Relaxed structures from a DFT study of the gas-phase reaction MoOCl4 + cyclo[OSiH2OSiH2OSiH2] → MoO(OSiH2OSiH2OSiH2Cl)Cl3; second reactant: a molecular model of a siloxane ring of three Si, surface modeled: silica

They can include metastable forms and fragments. Learned potentials proposed many of the starting structures.

A free molecule (4 Cl, 6 H, 1 Mo, 4 O and 3 Si atoms, singlet), relaxed in ωB97X-D3(BJ):
18
pbc="F F F"
Mo -1.091 1.416 0.941
Cl -3.078 0.307 0.667
Cl -0.65 -0.227 2.54
Cl -1.298 2.323 -1.157
O -1.61 2.655 1.864
O 0.725 1.678 0.942
Si 2.15 0.871 1.229
H 3.21 1.637 0.545
H 2.346 0.803 2.689
O 2.039 -0.616 0.584
Si 0.914 -1.555 -0.128
H 1.51 -2.122 -1.355
H 0.424 -2.592 0.792
O -0.35 -0.563 -0.604
Si -1.135 -0.768 -2.057
H -0.262 -0.286 -3.143
H -2.468 -0.167 -2.051
Cl -1.375 -2.794 -2.298

The reactants' complex (4 Cl, 6 H, 1 Mo, 4 O and 3 Si atoms, singlet), relaxed in ωB97X-D3(BJ):
18
pbc="F F F"
Mo -2.562 -0.828 0.689
Cl -2.33 0.99 2.038
Cl -1.375 -2.05 2.224
Cl -2.012 -2.391 -0.872
Cl -3.107 0.602 -1.02
O -4.06 -1.315 1.093
O -0.225 -0.072 0.06
Si -0.019 0.628 -1.455
H -0.501 2.02 -1.387
H -0.678 -0.197 -2.476
O 1.589 0.636 -1.778
Si 2.848 0.921 -0.765
H 3.271 2.336 -0.833
H 3.956 0.004 -1.107
O 2.273 0.61 0.741
Si 0.996 -0.314 1.192
H 0.547 0.151 2.511
H 1.39 -1.734 1.145
